Relaxed point defects in In2ZnSnN4 (I-4)

Each is one defect in a periodic cell, named by the atoms that it adds and removes. Nearby atoms may have rearranged, and its site needn't be the most stable one. Unless it was free, the lattice is the bulk crystal's, which may come from another functional.

N in place of one Sn atom (In16N33Sn7Zn8, charge +2, atomic moments summing to 0.7 μB), loosely relaxed in r2SCAN+rVV10:
64
Lattice="-9.7462 0 0 0 -9.7462 0 -4.8731 -4.8731 9.6976" pbc="T T T"
Sn -2.43 -7.336 0.027
In -4.882 -4.87 0.012
In -0.029 -4.858 0.031
In -4.847 -0.043 0.018
N -1.213 -1.304 1.148
N -8.569 -8.44 1.194
N -6.083 -6.176 1.243
N -3.68 -3.557 1.232
N -3.593 -8.507 1.287
N -1.225 -6.187 1.271
N -8.556 -3.52 1.253
N -6.12 -1.303 1.267
In -7.324 -9.685 2.385
Zn -9.667 -7.25 2.379
Zn -4.845 -7.32 2.413
In -2.462 -4.859 2.441
In -7.297 -4.833 2.422
Zn -9.862 -2.437 2.371
Zn -4.874 -2.423 2.449
In -2.302 -9.805 2.481
N -3.697 -10.959 3.622
N -6.013 -8.534 3.611
N -8.611 -6.084 3.617
N -10.874 -3.615 3.621
N -3.724 -6.124 3.65
N -6.072 -3.569 3.668
N -8.898 -10.487 3.854
N -10.532 -8.755 3.852
N -9.455 -9.383 4.476
Sn -4.842 -9.737 4.826
In -7.311 -7.32 4.776
Sn -9.734 -4.844 4.837
In -7.407 -12.034 4.876
In -12.117 -7.333 4.874
Sn -4.918 -4.873 4.852
In -2.452 -2.456 4.862
N -8.855 -8.833 5.579
N -3.628 -8.597 6.048
N -10.959 -5.985 6.042
N -8.523 -3.687 6.044
N -6.078 -10.853 6.05
N -6.161 -6.047 6.056
N -3.673 -3.771 6.078
N -11.194 -11.033 6.313
In -9.812 -7.407 7.154
In -4.883 -7.314 7.247
Zn -7.345 -4.872 7.248
In -9.74 -12.197 7.306
In -4.882 -12.193 7.262
Zn -7.242 -9.88 7.328
Zn -12.244 -9.721 7.323
Zn -12.174 -4.877 7.275
N -6.208 -13.41 8.448
N -6.208 -8.546 8.438
N -8.506 -6.159 8.379
N -13.323 -6.098 8.444
N -11.037 -13.44 8.518
N -13.367 -10.952 8.506
N -8.446 -10.965 8.503
N -11.054 -8.537 8.476
In -4.878 -4.871 9.632
Sn -12.178 -12.172 9.691
Sn -12.188 -7.293 9.689
Sn -7.353 -7.318 9.657

N in place of one Sn atom (In16N33Sn7Zn8, charge -2, atomic moments summing to 0.7 μB), loosely relaxed in r2SCAN+rVV10:
64
Lattice="-9.7462 0 0 0 -9.7462 0 -4.8731 -4.8731 9.6976" pbc="T T T"
In -9.747 -9.744 0.009
Sn -2.441 -7.319 0.007
In -0.008 -4.823 0.011
Sn -7.318 -2.408 0
N -3.692 -8.478 1.168
N -8.539 -8.432 1.223
N -6.085 -6.158 1.223
N -1.23 -6.121 1.185
N -3.684 -3.556 1.225
N -1.223 -1.301 1.217
N -8.562 -3.487 1.273
N -6.123 -1.28 1.26
Zn -9.789 -7.305 2.419
Zn -4.844 -7.309 2.391
In -2.443 -4.859 2.429
In -7.319 -4.846 2.411
Zn -4.88 -2.41 2.434
In -7.34 -9.698 2.469
In -2.388 -9.702 2.467
Zn -9.814 -2.362 2.488
N -10.923 -8.415 3.515
N -3.73 -10.974 3.612
N -5.958 -8.516 3.605
N -8.602 -6.088 3.608
N -3.767 -6.065 3.606
N -10.866 -3.635 3.64
N -6.048 -3.606 3.635
N -8.674 -10.639 4.035
Sn -4.837 -9.746 4.844
In -7.322 -7.353 4.776
In -2.406 -7.352 4.773
Sn -4.894 -4.87 4.839
In -7.285 -12.168 4.933
In -12.153 -12.136 4.864
Sn -9.734 -4.883 4.853
N -9.248 -9.861 4.985
N -8.573 -8.995 5.763
N -10.966 -6.035 6.049
N -6.153 -6.03 6.038
N -6.038 -10.892 6.097
N -3.653 -8.58 6.07
N -3.645 -3.76 6.058
N -8.52 -3.733 6.084
N -11.092 -10.945 6.211
In -9.781 -7.479 7.116
In -4.885 -7.291 7.242
Zn -12.168 -4.891 7.248
In -9.769 -12.162 7.258
In -4.821 -12.212 7.301
Zn -7.24 -9.846 7.305
Zn -12.201 -9.733 7.257
Zn -7.332 -4.904 7.27
N -6.204 -8.52 8.438
N -8.502 -6.187 8.378
N -11.056 -13.427 8.476
N -6.187 -13.425 8.467
N -8.444 -10.956 8.467
N -13.336 -10.929 8.515
N -11.058 -8.53 8.483
N -13.333 -6.079 8.46
Sn -12.176 -12.181 9.691
In -9.745 -9.743 9.692
Sn -7.337 -7.304 9.683
In -9.758 -4.92 9.655

N in place of one In atom (In15N33Sn8Zn8, charge +2), loosely relaxed in r2SCAN+rVV10:
64
Lattice="-9.7462 0 0 0 -9.7462 0 -4.8731 -4.8731 9.6976" pbc="T T T"
In -4.843 -9.756 0.028
In -4.935 -4.869 0.006
Sn -7.327 -2.417 0.125
N -9.449 -0.381 0.333
N -8.875 -9.045 0.946
N -0.787 -0.978 0.925
N -3.633 -8.445 1.209
N -6.197 -6.295 1.181
N -1.207 -6.2 1.206
N -3.615 -3.493 1.188
N -8.557 -3.603 1.254
N -6.078 -1.276 1.267
In -2.316 -9.665 2.354
Zn -4.885 -7.335 2.387
In -7.319 -4.94 2.432
In -2.451 -4.878 2.377
Zn -4.825 -2.411 2.447
In -7.329 -9.816 2.499
Zn -9.907 -7.29 2.492
Zn -9.64 -2.513 2.523
N -3.659 -10.886 3.568
N -6.054 -8.506 3.597
N -8.653 -6.154 3.611
N -3.756 -6.105 3.577
N -6.009 -3.653 3.578
N -10.918 -3.635 3.591
N -8.642 -10.984 3.685
N -10.886 -8.524 3.698
In -2.447 -12.149 4.833
Sn -4.858 -9.701 4.839
Sn -9.786 -4.881 4.831
Sn -4.881 -4.88 4.812
Sn -9.762 -9.751 4.923
In -7.331 -7.32 4.877
In -2.486 -7.301 4.859
In -7.29 -2.467 4.871
N -6.084 -10.859 6.029
N -8.564 -3.751 6.042
N -3.663 -3.729 6.03
N -11.012 -10.879 6.12
N -8.535 -8.602 6.122
N -3.692 -8.535 6.148
N -11.025 -6.005 6.09
N -6.116 -5.987 6.051
Zn -12.142 -4.731 7.182
In -9.735 -12.178 7.285
In -4.937 -12.235 7.266
Zn -7.306 -9.767 7.27
Zn -12.228 -9.746 7.301
In -9.778 -7.297 7.295
In -4.929 -7.196 7.341
Zn -7.319 -4.842 7.264
N -6.262 -13.382 8.375
N -11.033 -13.468 8.471
N -13.353 -11.022 8.469
N -8.488 -10.913 8.498
N -6.134 -8.553 8.465
N -11.146 -8.467 8.505
N -8.439 -6.076 8.47
N -13.669 -5.86 8.969
Sn -12.287 -12.336 9.618
Sn -7.287 -12.208 9.633
Sn -7.244 -7.284 9.605
In -14.609 -9.783 9.693

N in place of one In atom (In15N33Sn8Zn8, charge -2), loosely relaxed in r2SCAN+rVV10:
64
Lattice="-9.7462 0 0 0 -9.7462 0 -4.8731 -4.8731 9.6976" pbc="T T T"
In -9.668 -4.938 0.045
Sn -2.329 -2.505 0.08
N -3.771 -8.539 1.123
N -8.538 -8.424 1.196
N -6.063 -6.157 1.179
N -1.249 -6.216 1.192
N -3.659 -3.574 1.224
N -6.108 -1.313 1.161
N -1.215 -1.249 1.243
N -8.581 -3.547 1.27
In -7.334 -9.754 2.389
In -2.508 -9.725 2.418
Zn -9.774 -7.326 2.426
Zn -4.925 -7.333 2.387
In -7.309 -4.877 2.39
In -2.453 -4.916 2.419
Zn -4.901 -2.429 2.389
Zn -9.773 -2.427 2.46
N -3.803 -10.961 3.613
N -8.651 -10.94 3.598
N -10.958 -8.52 3.576
N -6.098 -8.498 3.641
N -3.752 -6.156 3.589
N -8.647 -6.065 3.597
N -10.925 -3.647 3.6
N -6.02 -3.638 3.597
In -2.442 -12.145 4.815
Sn -4.926 -9.721 4.831
Sn -4.848 -4.871 4.784
In -7.36 -2.425 4.786
Sn -9.681 -9.566 4.889
In -12.141 -7.305 4.913
In -7.424 -7.275 4.888
Sn -9.815 -4.9 4.873
N -10.974 -10.833 6.004
N -3.697 -8.619 6.048
N -6.059 -5.993 5.999
N -8.536 -3.725 6.033
N -3.678 -3.701 6.027
N -6.167 -10.859 6.055
N -11.002 -5.989 6.079
N -8.218 -8.083 6.832
Zn -7.302 -4.885 7.15
In -4.939 -12.215 7.239
In -9.767 -12.142 7.208
Zn -12.231 -9.768 7.232
In -4.88 -7.293 7.249
Zn -12.191 -4.89 7.212
Zn -7.208 -9.811 7.417
N -8.741 -7.565 7.877
N -8.355 -6.254 8.305
N -11.043 -13.407 8.411
N -6.259 -13.436 8.449
N -13.364 -11.042 8.437
N -8.477 -10.951 8.471
N -11.276 -8.648 8.497
N -6.051 -8.562 8.549
N -13.367 -6.043 8.462
In -9.786 -5.008 9.517
In -9.783 -9.606 9.566
Sn -12.235 -7.336 9.641
In -4.894 -14.581 9.68
Sn -12.151 -12.188 9.664
Sn -7.388 -12.21 9.69

N in place of one In atom (In15N33Sn8Zn8, charge +3, atomic moments summing to 0.7 μB), loosely relaxed in r2SCAN+rVV10:
64
Lattice="-9.7462 0 0 0 -9.7462 0 -4.8731 -4.8731 9.6976" pbc="T T T"
Sn -2.478 -7.27 0.015
In -9.728 -4.902 0.002
In -4.939 -4.87 0.012
In -4.847 -0.021 0.028
Sn -7.323 -2.422 0.124
N -9.441 -0.394 0.323
N -8.883 -9.043 0.918
N -0.808 -0.955 0.888
N -3.638 -8.462 1.222
N -6.186 -6.302 1.187
N -1.196 -6.194 1.219
N -3.614 -3.506 1.192
N -8.556 -3.599 1.26
N -6.082 -1.277 1.269
In -2.312 -9.676 2.372
Zn -4.887 -7.34 2.402
In -7.313 -4.943 2.43
In -2.451 -4.869 2.399
Zn -4.826 -2.417 2.444
In -7.331 -9.812 2.494
Zn -9.908 -7.274 2.525
Zn -9.634 -2.529 2.539
N -3.66 -10.899 3.568
N -6.052 -8.511 3.602
N -8.641 -6.148 3.621
N -3.752 -6.111 3.583
N -6.005 -3.658 3.577
N -10.908 -3.644 3.608
N -8.648 -10.976 3.675
N -10.886 -8.523 3.7
In -2.44 -12.152 4.832
Sn -4.852 -9.707 4.832
Sn -9.773 -4.886 4.845
Sn -4.88 -4.885 4.811
In -7.293 -2.463 4.845
Sn -9.761 -9.748 4.924
In -7.325 -7.325 4.88
In -2.483 -7.304 4.869
N -6.095 -10.861 6.025
N -3.658 -3.739 6.034
N -11.015 -10.876 6.116
N -8.534 -8.601 6.121
N -3.688 -8.55 6.148
N -11.015 -6.008 6.095
N -6.107 -5.99 6.061
N -8.552 -3.736 6.051
In -4.876 -12.177 7.214
Zn -7.357 -4.891 7.227
Zn -12.124 -4.734 7.176
In -9.752 -12.174 7.28
Zn -7.305 -9.755 7.263
Zn -12.222 -9.747 7.303
In -9.776 -7.305 7.3
In -4.923 -7.22 7.337
N -6.379 -13.266 8.272
N -11.025 -13.473 8.47
N -13.348 -11.025 8.486
N -8.484 -10.915 8.485
N -6.131 -8.566 8.465
N -11.143 -8.474 8.507
N -8.432 -6.081 8.479
N -13.669 -5.875 8.961
Sn -12.27 -12.344 9.623
Sn -7.243 -7.304 9.607

N in place of one In atom (In15N33Sn8Zn8, charge +1, atomic moments summing to 0.7 μB), loosely relaxed in r2SCAN+rVV10:
64
Lattice="-9.7462 0 0 0 -9.7462 0 -4.8731 -4.8731 9.6976" pbc="T T T"
In -4.853 -9.755 0.026
In -4.932 -4.872 0.007
Sn -7.332 -2.419 0.117
N -9.428 -0.382 0.346
N -8.843 -9.035 0.965
N -0.733 -1.026 0.995
N -3.636 -8.444 1.208
N -6.201 -6.302 1.172
N -1.21 -6.201 1.201
N -3.615 -3.493 1.181
N -8.548 -3.614 1.262
N -6.073 -1.286 1.269
In -2.306 -9.682 2.331
Zn -4.89 -7.336 2.382
In -7.317 -4.946 2.428
In -2.452 -4.875 2.37
Zn -4.824 -2.413 2.441
In -7.333 -9.81 2.487
Zn -9.893 -7.313 2.465
Zn -9.658 -2.482 2.492
N -3.659 -10.884 3.567
N -6.049 -8.509 3.601
N -8.658 -6.162 3.605
N -3.755 -6.103 3.575
N -6.009 -3.657 3.581
N -10.915 -3.629 3.583
N -8.632 -10.987 3.689
N -10.891 -8.529 3.689
In -2.447 -12.148 4.831
Sn -4.854 -9.701 4.842
Sn -9.789 -4.882 4.821
Sn -4.88 -4.882 4.814
Sn -9.759 -9.753 4.914
In -7.332 -7.321 4.875
In -2.486 -7.302 4.853
In -7.291 -2.466 4.87
N -6.086 -10.855 6.033
N -8.574 -3.749 6.036
N -3.665 -3.727 6.031
N -11.011 -10.875 6.114
N -8.538 -8.601 6.117
N -11.031 -6.001 6.088
N -6.118 -5.988 6.051
N -3.695 -8.526 6.152
Zn -12.159 -4.743 7.196
In -9.747 -12.18 7.287
In -4.944 -12.237 7.271
Zn -7.306 -9.753 7.28
Zn -12.23 -9.742 7.301
In -9.78 -7.297 7.293
Zn -7.329 -4.838 7.261
In -4.924 -7.181 7.356
N -6.257 -13.396 8.388
N -11.045 -13.461 8.474
N -13.358 -11.013 8.46
N -8.488 -10.916 8.491
N -11.138 -8.474 8.504
N -6.144 -8.535 8.477
N -8.45 -6.072 8.462
N -13.651 -5.865 8.976
Sn -12.322 -12.345 9.627
Sn -7.289 -12.21 9.629
Sn -7.231 -7.238 9.63
In -14.611 -9.774 9.692

N in place of one In atom (In15N33Sn8Zn8, charge -1, atomic moments summing to 0.7 μB), loosely relaxed in r2SCAN+rVV10:
64
Lattice="-9.7462 0 0 0 -9.7462 0 -4.8731 -4.8731 9.6976" pbc="T T T"
Sn -2.358 -2.51 0.045
In -9.676 -4.913 0.057
N -3.754 -8.551 1.122
N -8.547 -8.43 1.201
N -6.07 -6.162 1.188
N -1.241 -6.208 1.205
N -3.669 -3.573 1.211
N -6.1 -1.304 1.179
N -1.238 -1.252 1.225
N -8.582 -3.514 1.287
In -7.326 -9.735 2.394
In -2.491 -9.72 2.428
Zn -9.755 -7.312 2.425
Zn -4.917 -7.334 2.383
In -7.306 -4.861 2.386
In -2.447 -4.894 2.418
Zn -4.888 -2.424 2.393
Zn -9.78 -2.389 2.47
N -3.784 -10.954 3.622
N -10.924 -8.499 3.623
N -8.634 -6.061 3.602
N -3.75 -6.142 3.582
N -10.914 -3.624 3.606
N -6.018 -3.628 3.602
N -8.648 -10.872 3.676
N -6.089 -8.495 3.65
In -2.447 -12.152 4.832
Sn -4.916 -9.722 4.839
Sn -4.831 -4.851 4.787
In -7.348 -2.427 4.807
Sn -9.772 -9.613 4.944
In -12.16 -7.278 4.922
In -7.334 -7.198 4.867
Sn -9.816 -4.897 4.871
N -6.018 -5.974 6.028
N -8.534 -3.73 6.033
N -3.671 -3.693 6.047
N -10.985 -10.855 6.07
N -6.159 -10.86 6.058
N -3.683 -8.621 6.051
N -11.01 -5.974 6.077
N -8.388 -8.182 6.577
Zn -7.309 -4.895 7.146
In -9.749 -12.172 7.242
Zn -12.186 -4.886 7.227
In -4.939 -12.213 7.258
Zn -12.245 -9.753 7.27
In -4.851 -7.296 7.264
Zn -7.194 -9.811 7.412
N -8.803 -7.672 7.713
N -8.385 -6.394 8.164
N -11.036 -13.419 8.432
N -6.271 -13.449 8.45
N -13.371 -11.031 8.459
N -8.465 -10.949 8.472
N -11.246 -8.617 8.497
N -6.066 -8.56 8.526
N -13.355 -6.04 8.475
In -9.77 -5.036 9.506
In -9.794 -9.635 9.579
In -4.898 -14.586 9.678
Sn -12.158 -12.193 9.673
Sn -7.374 -12.206 9.696
Sn -12.223 -7.325 9.654

Zn in place of one N atom (In16N31Sn8Zn9, charge +1), loosely relaxed in r2SCAN+rVV10:
64
Lattice="-9.7462 0 0 0 -9.7462 0 -4.8731 -4.8731 9.6976" pbc="T T T"
N -3.657 -8.456 1.207
N -6.055 -6.167 1.171
N -1.238 -6.141 1.207
N -8.532 -3.575 1.202
N -3.679 -3.562 1.209
N -6.035 -1.354 1.198
N -1.211 -1.335 1.237
Zn -8.679 -8.22 1.603
In -2.461 -9.767 2.41
Zn -4.877 -7.323 2.393
In -7.296 -4.877 2.381
In -2.5 -4.819 2.43
Zn -9.738 -2.477 2.433
Zn -4.859 -2.465 2.447
In -7.23 -10 2.559
Zn -10.201 -6.934 2.803
N -3.725 -10.995 3.628
N -5.971 -8.559 3.604
N -10.921 -8.538 3.646
N -8.613 -6.087 3.619
N -3.75 -6.106 3.606
N -10.89 -3.67 3.629
N -6.009 -3.681 3.62
N -8.624 -11.132 3.727
Sn -9.706 -9.767 4.827
In -7.286 -7.345 4.81
In -12.17 -12.185 4.863
Sn -4.845 -9.768 4.857
In -2.491 -7.284 4.89
Sn -4.872 -4.89 4.851
Sn -9.74 -4.831 4.891
In -7.268 -2.516 4.916
N -10.953 -10.868 6.048
N -8.501 -8.614 6.045
N -6.091 -10.889 6.064
N -3.651 -8.594 6.059
N -10.961 -6.013 6.061
N -6.107 -6.03 6.058
N -8.503 -3.779 6.129
N -3.644 -3.751 6.068
In -9.71 -12.149 7.246
Zn -12.127 -9.678 7.194
Zn -7.289 -9.744 7.246
In -9.713 -7.304 7.245
In -4.854 -12.175 7.259
In -4.893 -7.341 7.254
Zn -12.163 -4.865 7.253
Zn -7.299 -4.92 7.278
N -13.334 -10.813 8.319
N -11.031 -13.375 8.422
N -11.008 -8.529 8.442
N -13.28 -6.113 8.438
N -6.146 -13.412 8.474
N -8.406 -10.954 8.458
N -6.189 -8.533 8.473
N -8.449 -6.078 8.483
Sn -12.18 -12.039 9.507
In -4.935 -5.026 9.574
In -9.77 -14.601 9.679
Sn -7.313 -12.198 9.688
In -9.711 -9.736 9.657
In -4.866 -9.736 9.668
Sn -12.152 -7.342 9.678
Sn -7.332 -7.32 9.687

Zn in place of one N atom (In16N31Sn8Zn9, charge +3), loosely relaxed in r2SCAN+rVV10:
64
Lattice="-9.7462 0 0 0 -9.7462 0 -4.8731 -4.8731 9.6976" pbc="T T T"
N -3.697 -8.4 1.179
N -6.091 -6.185 1.21
N -1.206 -6.149 1.208
N -8.517 -3.561 1.208
N -3.629 -3.532 1.196
N -6.015 -1.317 1.168
N -1.16 -1.19 1.223
Zn -9.642 -9.641 2.218
In -7.036 -9.744 2.423
In -2.639 -9.744 2.405
Zn -4.844 -7.246 2.411
In -7.291 -4.865 2.404
In -2.442 -4.828 2.411
Zn -9.732 -2.547 2.41
Zn -4.857 -2.466 2.414
Zn -9.918 -7.049 2.589
N -3.771 -10.998 3.646
N -8.63 -10.848 3.567
N -10.834 -8.603 3.568
N -5.938 -8.455 3.647
N -8.589 -6.076 3.629
N -3.71 -6.071 3.609
N -10.873 -3.631 3.62
N -6.009 -3.639 3.604
In -12.168 -12.175 4.847
In -7.289 -12.16 4.816
In -2.431 -7.287 4.833
Sn -4.861 -4.853 4.836
Sn -4.852 -9.735 4.875
In -7.293 -7.287 4.856
Sn -9.731 -4.837 4.853
Sn -9.725 -9.728 5.008
N -10.938 -6.018 6.032
N -8.516 -3.685 6.042
N -10.976 -10.895 6.102
N -6.126 -10.839 6.051
N -8.481 -8.564 6.114
N -3.574 -8.624 6.052
N -6.075 -5.994 6.059
N -3.636 -3.723 6.059
In -4.856 -12.126 7.209
In -4.854 -7.342 7.206
Zn -12.146 -4.865 7.197
Zn -7.311 -4.851 7.198
In -9.723 -12.17 7.296
Zn -12.15 -9.738 7.3
Zn -7.291 -9.726 7.301
In -9.732 -7.274 7.294
N -11.053 -13.423 8.441
N -6.198 -13.333 8.389
N -13.256 -6.119 8.38
N -8.387 -6.05 8.448
N -13.302 -10.975 8.489
N -8.433 -10.932 8.478
N -11.026 -8.524 8.474
N -6.13 -8.513 8.474
In -4.897 -4.899 9.335
In -9.715 -4.861 9.624
Sn -12.167 -12.213 9.684
Sn -7.303 -12.16 9.685
In -14.592 -9.736 9.682
In -9.733 -9.73 9.688
Sn -12.168 -7.31 9.681
Sn -7.276 -7.289 9.665

Zn in place of one N atom (In16N31Sn8Zn9, charge -1), loosely relaxed in r2SCAN+rVV10:
64
Lattice="-9.7462 0 0 0 -9.7462 0 -4.8731 -4.8731 9.6976" pbc="T T T"
Zn -9.248 -7.89 1.075
N -3.64 -8.452 1.212
N -1.075 -6.292 1.219
N -5.938 -6.07 1.204
N -8.523 -3.58 1.201
N -3.691 -3.58 1.235
N -6.124 -1.271 1.206
N -1.303 -1.457 1.254
In -7.46 -9.698 2.301
In -2.42 -9.766 2.394
Zn -4.857 -7.301 2.395
In -7.282 -4.878 2.382
In -2.439 -4.869 2.393
Zn -9.742 -2.476 2.421
Zn -4.905 -2.414 2.415
Zn -10.104 -7.013 3.033
N -6.06 -8.525 3.522
N -8.625 -10.989 3.611
N -3.744 -10.966 3.596
N -3.731 -6.084 3.608
N -10.901 -3.658 3.621
N -6.021 -3.643 3.611
N -8.597 -6.011 3.698
N -10.991 -8.554 3.751
In -7.298 -12.168 4.827
In -2.452 -12.162 4.832
Sn -4.911 -9.736 4.773
In -7.287 -7.326 4.817
Sn -4.88 -4.855 4.832
Sn -9.723 -9.771 4.857
In -2.534 -7.259 4.94
Sn -9.762 -4.775 4.918
N -6.086 -10.878 6.034
N -3.708 -8.606 6.038
N -6.105 -6.013 6.039
N -10.959 -10.889 6.057
N -8.505 -8.605 6.054
N -10.978 -5.976 6.081
N -8.499 -3.701 6.095
N -3.638 -3.738 6.051
Zn -7.279 -9.76 7.233
Zn -12.165 -9.691 7.178
In -9.728 -7.284 7.233
In -4.927 -7.34 7.248
Zn -7.306 -4.884 7.236
In -4.841 -12.161 7.25
In -9.715 -12.143 7.278
Zn -12.196 -4.837 7.297
N -13.269 -10.866 8.344
N -6.149 -13.434 8.404
N -11.021 -8.517 8.417
N -13.321 -6.14 8.419
N -11.012 -13.374 8.451
N -8.374 -10.956 8.471
N -6.192 -8.564 8.476
N -8.446 -6.074 8.462
In -14.568 -9.747 9.642
In -9.691 -9.705 9.626
In -9.757 -14.608 9.691
Sn -7.278 -12.243 9.665
Sn -12.068 -12.033 9.653
Sn -7.371 -7.362 9.673
Sn -12.163 -7.327 9.666
In -4.989 -5.114 9.656

Zn in place of one N atom (In16N31Sn8Zn9, charge +2, atomic moments summing to 0.7 μB), loosely relaxed in r2SCAN+rVV10:
64
Lattice="-9.7462 0 0 0 -9.7462 0 -4.8731 -4.8731 9.6976" pbc="T T T"
N -3.688 -8.4 1.179
N -6.103 -6.194 1.169
N -1.195 -6.153 1.208
N -8.516 -3.561 1.209
N -3.632 -3.536 1.191
N -6.013 -1.307 1.179
N -1.162 -1.194 1.23
Zn -9.622 -9.667 2.251
In -7.096 -9.752 2.421
In -2.631 -9.747 2.404
Zn -4.864 -7.247 2.39
In -7.286 -4.883 2.385
In -2.445 -4.833 2.403
Zn -9.732 -2.553 2.421
Zn -4.858 -2.467 2.414
Zn -9.913 -7.071 2.589
N -3.77 -10.999 3.647
N -8.646 -10.909 3.627
N -10.839 -8.614 3.582
N -5.948 -8.469 3.627
N -8.588 -6.078 3.625
N -3.716 -6.078 3.596
N -6.01 -3.652 3.598
N -10.881 -3.645 3.625
In -7.291 -7.296 4.845
In -2.432 -7.285 4.822
Sn -4.858 -4.859 4.831
In -7.288 -2.434 4.826
In -12.166 -12.172 4.854
Sn -4.857 -9.731 4.867
Sn -9.725 -4.84 4.857
Sn -9.72 -9.739 5.02
N -6.126 -10.84 6.044
N -3.589 -8.601 6.039
N -10.941 -6.02 6.028
N -10.983 -10.89 6.113
N -8.479 -8.559 6.116
N -6.075 -6 6.053
N -8.508 -3.707 6.057
N -3.639 -3.726 6.056
In -4.853 -12.118 7.21
In -4.851 -7.326 7.221
Zn -12.138 -4.858 7.202
Zn -7.296 -4.859 7.215
In -9.717 -12.168 7.294
Zn -12.155 -9.707 7.285
Zn -7.281 -9.72 7.298
In -9.727 -7.264 7.293
N -11.043 -13.402 8.426
N -6.176 -13.345 8.4
N -13.311 -10.916 8.431
N -13.25 -6.11 8.391
N -8.418 -10.931 8.474
N -11.02 -8.509 8.472
N -6.133 -8.501 8.478
N -8.393 -6.045 8.46
In -4.819 -4.837 9.399
In -9.731 -4.843 9.624
Sn -12.247 -12.22 9.656
Sn -7.291 -12.166 9.681
In -14.588 -9.734 9.672
In -9.737 -9.738 9.678
Sn -12.162 -7.302 9.689
Sn -7.273 -7.275 9.674

Zn in place of one Sn atom (In16N32Sn7Zn9, charge -2), loosely relaxed in r2SCAN+rVV10:
64
Lattice="-9.7462 0 0 0 -9.7462 0 -4.8731 -4.8731 9.6976" pbc="T T T"
In -9.748 -9.748 0.008
Sn -2.441 -7.316 0.002
Sn -7.308 -2.431 0.001
N -3.652 -8.463 1.226
N -8.534 -8.439 1.214
N -6.077 -6.176 1.224
N -1.21 -6.174 1.22
N -8.536 -3.576 1.216
N -3.67 -3.574 1.223
N -6.094 -1.286 1.225
N -1.213 -1.312 1.218
Zn -4.866 -7.325 2.429
In -7.307 -4.868 2.429
In -2.441 -4.882 2.429
Zn -4.88 -2.424 2.428
In -7.371 -9.766 2.47
In -2.374 -9.729 2.473
Zn -9.762 -7.337 2.457
Zn -9.729 -2.413 2.458
N -8.656 -10.961 3.635
N -3.735 -10.971 3.617
N -10.838 -8.531 3.64
N -6.013 -8.523 3.617
N -8.603 -6.088 3.624
N -3.736 -6.108 3.635
N -10.891 -3.662 3.623
N -6.013 -3.64 3.632
In -7.362 -12.137 4.822
Sn -4.873 -9.747 4.841
In -12.134 -7.359 4.825
Sn -4.875 -4.873 4.846
In -12.138 -12.136 4.866
Zn -9.744 -9.748 4.854
In -7.355 -7.358 4.866
Sn -9.746 -4.875 4.855
N -6.095 -10.888 6.068
N -10.975 -10.84 6.055
N -8.524 -8.649 6.058
N -3.657 -8.605 6.073
N -10.973 -6.014 6.076
N -6.111 -6.006 6.06
N -8.523 -3.732 6.077
N -3.64 -3.739 6.06
In -9.769 -12.121 7.218
Zn -12.161 -9.767 7.242
Zn -7.335 -9.729 7.24
In -9.727 -7.37 7.22
In -4.87 -12.187 7.258
In -4.881 -7.305 7.259
Zn -12.17 -4.868 7.265
Zn -7.324 -4.876 7.267
N -11.034 -13.396 8.468
N -6.174 -13.411 8.472
N -13.326 -10.961 8.478
N -8.44 -10.961 8.477
N -11.056 -8.53 8.479
N -6.172 -8.531 8.478
N -13.322 -6.08 8.471
N -8.462 -6.094 8.47
Sn -12.179 -12.187 9.694
In -9.747 -9.747 9.685
In -4.876 -9.746 9.695
Sn -7.317 -7.307 9.695
In -9.747 -4.872 9.694

Zn in place of one Sn atom (In16N32Sn7Zn9, charge -1, atomic moments summing to 0.8 μB), loosely relaxed in r2SCAN+rVV10:
64
Lattice="-9.7462 0 0 0 -9.7462 0 -4.8731 -4.8731 9.6976" pbc="T T T"
Sn -2.438 -7.318 0.003
Sn -7.311 -2.43 0.006
In -9.746 -0.002 0.003
N -3.655 -8.461 1.226
N -8.538 -8.439 1.214
N -6.08 -6.179 1.229
N -1.208 -6.177 1.221
N -8.542 -3.576 1.218
N -3.668 -3.572 1.227
N -6.09 -1.285 1.225
N -1.209 -1.311 1.217
Zn -4.868 -7.326 2.429
In -7.31 -4.87 2.428
In -2.438 -4.88 2.428
Zn -4.877 -2.424 2.429
In -7.368 -9.767 2.458
In -2.378 -9.729 2.459
Zn -9.761 -7.339 2.451
Zn -9.729 -2.411 2.451
N -8.659 -10.954 3.643
N -3.73 -10.966 3.62
N -10.839 -8.536 3.647
N -6.02 -8.526 3.619
N -8.611 -6.096 3.627
N -3.735 -6.109 3.633
N -10.883 -3.651 3.625
N -6.013 -3.64 3.632
In -7.357 -12.139 4.823
Zn -9.747 -9.744 4.837
Sn -4.874 -9.747 4.846
In -12.138 -7.354 4.83
Sn -4.875 -4.874 4.841
In -12.135 -12.134 4.855
In -7.358 -7.36 4.857
Sn -9.746 -4.874 4.858
N -6.098 -10.886 6.069
N -10.962 -10.825 6.065
N -8.537 -8.664 6.069
N -3.654 -8.608 6.073
N -10.973 -6.013 6.075
N -6.116 -6.014 6.057
N -8.52 -3.731 6.075
N -3.632 -3.732 6.056
In -9.754 -12.127 7.228
Zn -7.334 -9.74 7.248
In -9.741 -7.363 7.233
In -4.873 -12.187 7.257
Zn -12.163 -9.755 7.25
In -4.877 -7.307 7.261
Zn -12.17 -4.869 7.265
Zn -7.322 -4.876 7.265
N -11.034 -13.392 8.461
N -6.174 -13.413 8.469
N -13.322 -10.961 8.47
N -8.44 -10.959 8.484
N -11.057 -8.532 8.486
N -6.178 -8.533 8.472
N -13.32 -6.079 8.467
N -8.459 -6.095 8.464
Sn -12.177 -12.186 9.694
In -9.749 -9.747 9.695
In -4.875 -9.748 9.692
Sn -7.317 -7.308 9.696
In -9.747 -4.872 9.691
